Relaxed structures from a DFT study of interstitial N at the 30° Shockley partial in Ge (Fd-3m)

They can include metastable forms and reference structures, such as a clean host or a free molecule. Learned potentials proposed many of the starting structures, and made any amorphous part.

The defect in the dipole's cell (Ge576N, charge +1), relaxed in r2SCAN:
577
Lattice="21.4749 -19.7064 0.976 20.3655 19.7064 -0.8394 0 0 16.0607" pbc="T T T"
Ge 12.512 9.414 -0.345
Ge 28.772 10.259 -0.269
Ge 17.227 6.144 -0.166
Ge 26.498 6.963 -0.176
Ge 19.527 9.417 -0.155
Ge 26.474 9.413 -0.191
Ge 14.851 10.228 -0.224
Ge 14.876 12.701 -0.21
Ge 17.283 3.686 -0.094
Ge 24.254 3.687 -0.068
Ge 24.193 6.14 -0.129
Ge 19.548 6.958 -0.134
Ge 21.846 10.235 -0.146
Ge 21.852 12.693 -0.121
Ge 17.215 13.513 -0.138
Ge 24.167 13.515 -0.144
Ge 17.273 15.977 -0.061
Ge 24.202 15.972 -0.08
Ge 21.951 2.861 -0.047
Ge 19.613 16.808 -0.034
Ge 19.756 -0.415 0.089
Ge 15.203 0.405 0.074
Ge 22.056 0.406 0.07
Ge 12.937 -0.427 0.155
Ge 12.971 -2.897 0.288
Ge 26.901 -2.866 0.268
Ge 29.299 -6.988 0.415
Ge 31.569 -3.696 0.423
Ge 10.747 -6.296 0.465
Ge 31.633 -6.168 0.509
Ge 10.741 -3.89 0.46
Ge 8.411 -7.017 0.589
Ge 33.969 -3.081 0.705
Ge 6.139 -2.892 0.701
Ge 34.37 -0.713 0.746
Ge 6.2 -0.407 0.875
Ge 3.942 0.429 0.972
Ge 41.268 -0.425 1.113
Ge 38.977 0.432 1.156
Ge 4.231 2.886 1.201
Ge 6.602 3.685 1.28
Ge 6.646 6.151 1.367
Ge 34.566 3.768 1.537
Ge 34.592 6.213 1.551
Ge 8.996 6.932 1.578
Ge 11.343 10.254 1.635
Ge 13.714 6.133 1.743
Ge 29.962 7.017 1.694
Ge 29.946 9.456 1.706
Ge 9.599 -0.65 1.794
Ge 11.437 2.809 1.752
Ge 32.266 3.009 1.797
Ge 13.758 3.668 1.83
Ge 27.674 6.155 1.82
Ge 16.042 6.955 1.824
Ge 16.03 9.42 1.797
Ge 18.358 10.236 1.847
Ge 25.316 10.229 1.824
Ge 25.314 12.679 1.844
Ge 18.464 2.863 1.938
Ge 25.43 2.866 1.94
Ge 20.777 3.681 1.946
Ge 27.724 3.699 1.884
Ge 20.717 6.137 1.883
Ge 23.03 6.956 1.877
Ge 23.005 9.41 1.858
Ge 18.373 12.699 1.873
Ge 20.699 13.518 1.894
Ge 25.571 0.41 2.029
Ge 20.747 15.978 1.966
Ge 23.07 16.807 1.95
Ge 16.293 -0.418 2.134
Ge 23.268 -0.417 2.065
Ge 30.237 -0.419 2.065
Ge 11.75 0.384 2.134
Ge 18.594 0.409 2.093
Ge 18.758 -16.801 2.2
Ge 21.086 -15.981 2.174
Ge 21.074 -3.687 2.209
Ge 16.425 -2.873 2.226
Ge 23.388 -2.871 2.214
Ge 21.138 -13.52 2.25
Ge 16.531 -12.675 2.31
Ge 23.466 -12.706 2.263
Ge 16.528 -10.226 2.336
Ge 23.481 -10.244 2.296
Ge 18.841 -9.412 2.294
Ge 25.811 -9.435 2.342
Ge 18.816 -6.958 2.28
Ge 25.799 -6.97 2.322
Ge 14.175 -6.159 2.349
Ge 21.13 -6.143 2.268
Ge 14.132 -3.706 2.292
Ge 28.091 -3.686 2.317
N 34.026 0.058 2.337
Ge 28.13 -6.154 2.401
Ge 9.581 -3.006 2.433
Ge 30.428 -2.855 2.406
Ge 30.488 -10.289 2.508
Ge 11.898 -9.452 2.465
Ge 11.884 -7.014 2.484
Ge 32.825 -6.967 2.565
Ge 7.255 -6.213 2.614
Ge 35.164 -6.152 2.749
Ge 7.276 -3.775 2.654
Ge 32.304 0.732 2.713
Ge 35.2 -3.663 2.827
Ge 7.576 0.376 2.798
Ge 37.565 -2.88 2.908
Ge 2.822 -0.427 2.97
Ge 0.537 0.422 3.028
Ge 37.703 -0.404 3.086
Ge 7.801 2.823 3.269
Ge 35.462 0.569 3.466
Ge 35.698 3.012 3.539
Ge 10.177 6.076 3.622
Ge 33.434 7.022 3.584
Ge 10.174 3.581 3.684
Ge 31.093 6.318 3.724
Ge 12.513 6.932 3.722
Ge 12.514 9.416 3.673
Ge 28.79 10.244 3.743
Ge 31.096 3.916 3.754
Ge 17.222 6.138 3.849
Ge 26.51 6.969 3.834
Ge 26.481 9.42 3.82
Ge 14.846 10.247 3.782
Ge 14.862 12.727 3.801
Ge 14.954 2.853 3.882
Ge 28.882 2.888 3.893
Ge 17.277 3.678 3.923
Ge 24.261 3.684 3.942
Ge 24.205 6.14 3.882
Ge 19.544 6.955 3.879
Ge 19.527 9.415 3.857
Ge 21.847 10.235 3.866
Ge 21.859 12.694 3.889
Ge 17.202 13.531 3.873
Ge 24.178 13.515 3.866
Ge 17.243 15.997 3.95
Ge 24.224 15.974 3.927
Ge 28.953 0.41 4.008
Ge 21.958 2.862 3.964
Ge 19.585 16.816 3.978
Ge 19.804 -0.412 4.089
Ge 26.674 -0.414 4.08
Ge 15.08 0.402 4.121
Ge 22.104 0.408 4.068
Ge 22.218 -16.814 4.171
Ge 24.559 -15.986 4.192
Ge 17.65 -15.937 4.244
Ge 17.599 -3.691 4.233
Ge 24.567 -3.693 4.245
Ge 19.903 -2.867 4.205
Ge 12.772 -0.454 4.231
Ge 17.68 -13.487 4.302
Ge 24.619 -13.525 4.274
Ge 19.995 -12.682 4.269
Ge 26.959 -12.717 4.339
Ge 20 -10.227 4.299
Ge 22.319 -9.418 4.3
Ge 15.348 -6.963 4.344
Ge 22.297 -6.961 4.285
Ge 24.619 -6.151 4.313
Ge 17.655 -6.144 4.289
Ge 12.974 -2.9 4.309
Ge 26.884 -2.864 4.286
Ge 13.072 -10.253 4.44
Ge 26.984 -10.247 4.365
Ge 15.371 -9.412 4.355
Ge 29.33 -6.955 4.439
Ge 29.324 -9.438 4.486
Ge 10.701 -6.167 4.488
Ge 31.67 -6.106 4.54
Ge 10.685 -3.705 4.491
Ge 31.681 -3.612 4.484
Ge 8.408 -7.016 4.603
Ge 6.183 -2.924 4.705
Ge 6.397 -0.458 4.817
Ge 34.055 -2.825 4.86
Ge 4.095 0.409 4.93
Ge 41.16 -0.415 5.127
Ge 38.851 0.433 5.172
Ge 32.266 0.709 5.216
Ge 4.255 2.877 5.202
Ge 6.617 3.678 5.273
Ge 34.39 -0.408 5.423
Ge 6.657 6.148 5.37
Ge 34.572 3.856 5.557
Ge 34.587 6.277 5.593
Ge 9.003 6.934 5.587
Ge 32.276 3.082 5.707
Ge 11.346 10.263 5.651
Ge 11.407 2.791 5.781
Ge 13.742 3.649 5.85
Ge 13.704 6.12 5.762
Ge 27.666 6.161 5.841
Ge 16.035 6.951 5.834
Ge 29.95 7.04 5.767
Ge 16.027 9.419 5.801
Ge 29.941 9.472 5.753
Ge 25.315 10.225 5.838
Ge 18.47 2.861 5.948
Ge 27.71 3.704 5.892
Ge 20.721 6.137 5.893
Ge 23.033 6.954 5.886
Ge 23.005 9.408 5.869
Ge 18.357 10.235 5.856
Ge 18.374 12.698 5.875
Ge 25.31 12.674 5.863
Ge 20.702 13.519 5.899
Ge 23.079 16.81 5.949
Ge 30.209 -0.365 6.007
Ge 25.419 2.868 5.963
Ge 20.781 3.681 5.957
Ge 20.752 15.98 5.962
Ge 16.331 -0.42 6.099
Ge 23.242 -0.416 6.109
Ge 18.623 0.408 6.074
Ge 25.536 0.413 6.087
Ge 18.748 -16.807 6.224
Ge 21.078 -15.981 6.194
Ge 21.072 -3.685 6.227
Ge 16.43 -2.874 6.231
Ge 23.384 -2.869 6.232
Ge 21.132 -13.52 6.268
Ge 16.537 -12.658 6.329
Ge 23.46 -12.7 6.282
Ge 23.481 -10.239 6.312
Ge 18.844 -9.404 6.313
Ge 18.816 -6.953 6.301
Ge 25.804 -6.961 6.337
Ge 21.129 -6.14 6.287
Ge 14.137 -3.709 6.313
Ge 28.099 -3.666 6.332
Ge 11.58 0.357 6.256
Ge 16.532 -10.212 6.356
Ge 25.813 -9.427 6.36
Ge 11.888 -7.018 6.447
Ge 14.181 -6.161 6.357
Ge 28.136 -6.137 6.414
Ge 30.43 -2.805 6.409
Ge 30.494 -10.286 6.521
Ge 11.898 -9.454 6.454
Ge 32.837 -6.958 6.586
Ge 7.248 -6.22 6.635
Ge 9.55 -2.998 6.582
Ge 7.255 -3.784 6.7
Ge 35.179 -6.159 6.787
Ge 35.222 -3.687 6.87
Ge 2.874 -0.421 6.908
Ge 7.397 0.413 6.915
Ge 37.578 -2.877 6.954
Ge 0.58 0.422 6.97
Ge 37.745 -0.407 7.219
Ge 9.533 -0.646 7.252
Ge 7.766 2.845 7.3
Ge 35.462 0.476 7.437
Ge 35.66 2.943 7.515
Ge 10.168 6.08 7.639
Ge 33.422 7.053 7.62
Ge 10.156 3.588 7.704
Ge 31.126 6.213 7.743
Ge 12.508 6.931 7.737
Ge 12.516 9.413 7.684
Ge 31.137 3.763 7.771
Ge 26.474 9.415 7.838
Ge 14.855 10.227 7.799
Ge 28.771 10.264 7.765
Ge 14.884 12.697 7.812
Ge 14.97 2.851 7.894
Ge 28.865 2.907 7.908
Ge 17.285 3.683 7.932
Ge 17.23 6.14 7.856
Ge 24.193 6.141 7.9
Ge 19.551 6.957 7.891
Ge 26.498 6.965 7.853
Ge 19.529 9.416 7.868
Ge 21.848 10.234 7.879
Ge 21.853 12.693 7.901
Ge 17.221 13.514 7.886
Ge 24.168 13.514 7.881
Ge 24.203 15.971 7.942
Ge 29.039 0.456 8.011
Ge 21.949 2.862 7.982
Ge 24.251 3.687 7.962
Ge 17.285 15.976 7.957
Ge 19.623 16.808 7.991
Ge 19.758 -0.413 8.118
Ge 26.747 -0.409 8.088
Ge 15.206 0.404 8.104
Ge 22.059 0.407 8.097
Ge 22.233 -16.816 8.175
Ge 24.573 -15.99 8.194
Ge 19.894 -2.867 8.222
Ge 12.939 -0.428 8.185
Ge 17.619 -15.966 8.257
Ge 17.665 -13.507 8.32
Ge 24.626 -13.528 8.28
Ge 19.985 -12.694 8.285
Ge 26.967 -12.725 8.348
Ge 19.997 -10.236 8.314
Ge 22.317 -9.42 8.316
Ge 22.299 -6.962 8.3
Ge 17.644 -6.14 8.307
Ge 24.622 -6.148 8.327
Ge 17.59 -3.686 8.251
Ge 24.568 -3.688 8.26
Ge 12.972 -2.898 8.318
Ge 26.889 -2.862 8.301
Ge 26.987 -10.253 8.376
Ge 15.363 -9.412 8.375
Ge 15.337 -6.964 8.365
Ge 13.048 -10.214 8.47
Ge 29.324 -9.438 8.498
Ge 29.327 -6.954 8.452
Ge 10.748 -6.297 8.496
Ge 31.662 -6.098 8.55
Ge 10.742 -3.891 8.491
Ge 31.666 -3.601 8.493
Ge 8.409 -7.013 8.621
Ge 6.14 -2.894 8.726
Ge 34.037 -2.831 8.877
Ge 6.2 -0.409 8.889
Ge 3.943 0.43 8.979
Ge 41.307 -0.427 9.121
Ge 39.033 0.426 9.166
Ge 4.234 2.886 9.226
Ge 6.603 3.685 9.307
Ge 34.249 -0.386 9.393
Ge 6.648 6.152 9.395
Ge 34.563 3.79 9.561
Ge 34.586 6.228 9.593
Ge 8.998 6.934 9.606
Ge 29.949 7.038 9.744
Ge 29.939 9.472 9.75
Ge 11.348 10.257 9.661
Ge 9.595 -0.65 9.82
Ge 11.436 2.807 9.78
Ge 32.261 3.02 9.796
Ge 13.716 6.128 9.77
Ge 16.047 6.944 9.847
Ge 16.038 9.404 9.814
Ge 13.758 3.664 9.859
Ge 27.709 3.71 9.92
Ge 20.717 6.138 9.913
Ge 27.665 6.165 9.857
Ge 23.03 6.956 9.908
Ge 23.004 9.411 9.888
Ge 18.363 10.229 9.872
Ge 25.315 10.229 9.854
Ge 18.382 12.69 9.893
Ge 25.312 12.68 9.873
Ge 20.706 13.513 9.92
Ge 18.465 2.864 9.969
Ge 25.419 2.87 9.975
Ge 20.778 3.682 9.978
Ge 20.759 15.971 9.988
Ge 23.081 16.805 9.976
Ge 23.253 -0.415 10.105
Ge 30.094 -0.391 10.082
Ge 18.599 0.41 10.125
Ge 25.548 0.414 10.075
Ge 18.774 -16.809 10.224
Ge 21.094 -15.979 10.2
Ge 21.069 -3.687 10.24
Ge 23.381 -2.87 10.245
Ge 16.297 -0.416 10.166
Ge 11.747 0.382 10.163
Ge 21.142 -13.521 10.278
Ge 16.528 -12.673 10.345
Ge 23.468 -12.706 10.292
Ge 23.482 -10.245 10.325
Ge 18.84 -9.412 10.325
Ge 18.815 -6.958 10.311
Ge 21.128 -6.143 10.298
Ge 14.132 -3.703 10.324
Ge 28.083 -3.685 10.349
Ge 16.426 -2.871 10.257
Ge 16.527 -10.224 10.369
Ge 25.811 -9.434 10.372
Ge 25.798 -6.97 10.351
Ge 14.175 -6.155 10.382
Ge 28.126 -6.15 10.43
Ge 30.403 -2.823 10.424
Ge 32.241 0.655 10.404
Ge 30.493 -10.287 10.535
Ge 11.893 -9.441 10.508
Ge 11.881 -7.005 10.521
Ge 9.579 -3.006 10.463
Ge 32.844 -6.963 10.587
Ge 7.253 -6.211 10.647
Ge 7.273 -3.773 10.684
Ge 35.194 -6.18 10.782
Ge 35.25 -3.712 10.846
Ge 7.566 0.374 10.824
Ge 37.615 -2.899 10.947
Ge 2.855 -0.429 10.988
Ge 0.582 0.419 11.036
Ge 37.913 -0.44 11.152
Ge 35.662 0.405 11.261
Ge 7.799 2.82 11.298
Ge 35.708 2.888 11.498
Ge 10.175 6.071 11.649
Ge 33.431 7.021 11.621
Ge 10.172 3.577 11.713
Ge 12.512 6.924 11.749
Ge 12.516 9.405 11.696
Ge 31.105 3.89 11.773
Ge 31.096 6.298 11.752
Ge 14.859 10.206 11.805
Ge 28.785 10.249 11.785
Ge 14.889 12.667 11.809
Ge 14.954 2.853 11.913
Ge 28.876 2.893 11.922
Ge 17.222 6.138 11.88
Ge 24.202 6.142 11.918
Ge 19.544 6.955 11.911
Ge 26.506 6.972 11.872
Ge 19.527 9.415 11.888
Ge 26.478 9.424 11.856
Ge 21.847 10.235 11.898
Ge 21.86 12.694 11.921
Ge 17.22 13.5 11.902
Ge 24.178 13.515 11.899
Ge 21.956 2.864 11.999
Ge 17.277 3.678 11.955
Ge 24.258 3.686 11.98
Ge 17.28 15.961 11.972
Ge 24.224 15.974 11.959
Ge 19.616 16.801 12.009
Ge 19.804 -0.411 12.127
Ge 26.653 -0.415 12.129
Ge 22.104 0.41 12.112
Ge 28.919 0.422 12.064
Ge 22.229 -16.815 12.195
Ge 24.566 -15.986 12.22
Ge 19.901 -2.866 12.238
Ge 15.079 0.402 12.152
Ge 17.641 -15.972 12.257
Ge 17.675 -13.514 12.327
Ge 24.622 -13.525 12.302
Ge 19.991 -12.697 12.296
Ge 19.995 -10.238 12.328
Ge 22.315 -9.425 12.329
Ge 22.292 -6.966 12.315
Ge 24.613 -6.155 12.341
Ge 17.654 -6.144 12.32
Ge 17.598 -3.691 12.265
Ge 24.556 -3.697 12.275
Ge 12.972 -2.898 12.34
Ge 26.869 -2.866 12.312
Ge 12.769 -0.452 12.262
Ge 26.962 -12.718 12.368
Ge 26.985 -10.249 12.393
Ge 15.369 -9.412 12.387
Ge 15.347 -6.963 12.377
Ge 13.07 -10.253 12.478
Ge 29.325 -9.442 12.513
Ge 29.331 -6.959 12.461
Ge 10.697 -6.161 12.523
Ge 10.681 -3.7 12.524
Ge 31.684 -3.618 12.486
Ge 8.404 -7.011 12.641
Ge 31.671 -6.111 12.553
Ge 6.183 -2.923 12.738
Ge 34.083 -2.883 12.846
Ge 6.396 -0.457 12.853
Ge 4.094 0.407 12.968
Ge 32.337 0.632 12.974
Ge 34.481 -0.45 13.204
Ge 41.282 -0.436 13.161
Ge 39.018 0.423 13.188
Ge 4.253 2.875 13.234
Ge 6.615 3.675 13.304
Ge 6.655 6.143 13.4
Ge 34.592 3.774 13.531
Ge 34.599 6.216 13.598
Ge 9.001 6.927 13.615
Ge 32.302 2.98 13.677
Ge 11.344 10.245 13.673
Ge 11.405 2.791 13.812
Ge 13.703 6.12 13.793
Ge 29.958 7.018 13.799
Ge 16.028 9.412 13.839
Ge 29.945 9.457 13.785
Ge 13.74 3.649 13.881
Ge 27.716 3.702 13.927
Ge 20.718 6.138 13.927
Ge 27.667 6.158 13.877
Ge 16.035 6.946 13.871
Ge 23.03 6.956 13.921
Ge 23.002 9.41 13.904
Ge 18.358 10.229 13.892
Ge 25.312 10.227 13.873
Ge 18.379 12.691 13.915
Ge 25.307 12.676 13.897
Ge 20.705 13.515 13.937
Ge 30.292 -0.373 13.987
Ge 18.468 2.864 13.983
Ge 25.424 2.867 13.998
Ge 20.779 3.683 13.992
Ge 20.758 15.975 14.004
Ge 23.084 16.809 13.988
Ge 16.328 -0.419 14.131
Ge 18.619 0.41 14.108
Ge 25.547 0.412 14.142
Ge 18.768 -16.811 14.24
Ge 21.091 -15.98 14.22
Ge 23.249 -0.416 14.155
Ge 21.138 -13.521 14.295
Ge 16.536 -12.675 14.35
Ge 23.464 -12.702 14.31
Ge 23.481 -10.241 14.34
Ge 18.841 -9.412 14.341
Ge 18.814 -6.959 14.331
Ge 21.128 -6.144 14.317
Ge 14.136 -3.708 14.344
Ge 21.07 -3.688 14.259
Ge 28.087 -3.678 14.349
Ge 16.429 -2.874 14.263
Ge 23.383 -2.871 14.265
Ge 11.577 0.358 14.287
Ge 16.529 -10.225 14.382
Ge 25.811 -9.432 14.388
Ge 25.8 -6.967 14.363
Ge 14.179 -6.161 14.388
Ge 28.131 -6.149 14.436
Ge 30.416 -2.823 14.399
Ge 30.49 -10.296 14.548
Ge 11.897 -9.455 14.487
Ge 11.886 -7.019 14.479
Ge 32.833 -6.981 14.599
Ge 9.548 -2.994 14.615
Ge 7.245 -6.216 14.67
Ge 7.252 -3.781 14.735
Ge 35.197 -6.242 14.78
Ge 35.258 -3.794 14.813
Ge 37.601 -2.922 14.963
Ge 2.889 -0.423 14.964
Ge 0.598 0.417 15.036
Ge 7.391 0.414 14.954
Ge 37.897 -0.461 15.168
Ge 35.646 0.471 15.182
Ge 9.529 -0.643 15.289
Ge 7.764 2.845 15.333
Ge 35.675 2.928 15.532
Ge 33.437 7.019 15.627
Ge 10.155 3.587 15.736
Ge 10.166 6.08 15.671
Ge 31.172 3.69 15.777
Ge 31.15 6.16 15.757
Ge 12.506 6.931 15.769
Ge 14.968 2.853 15.925
Ge 28.885 2.887 15.933
Ge 29.147 0.442 16.039
Ge 26.818 -0.411 16.122
Ge 22.231 -16.817 16.21
Ge 24.57 -15.993 16.228
Ge 17.63 -15.971 16.275
Ge 17.668 -13.51 16.344
Ge 24.622 -13.533 16.312
Ge 19.988 -12.697 16.313
Ge 19.997 -10.238 16.344
Ge 22.318 -9.422 16.346
Ge 22.302 -6.962 16.33
Ge 17.643 -6.144 16.336
Ge 17.59 -3.689 16.281
Ge 24.575 -3.688 16.29
Ge 19.894 -2.869 16.253
Ge 26.962 -12.735 16.378
Ge 26.977 -10.266 16.406
Ge 15.364 -9.419 16.401
Ge 15.336 -6.969 16.393
Ge 24.626 -6.148 16.357
Ge 13.054 -10.238 16.489
Ge 29.312 -9.463 16.527
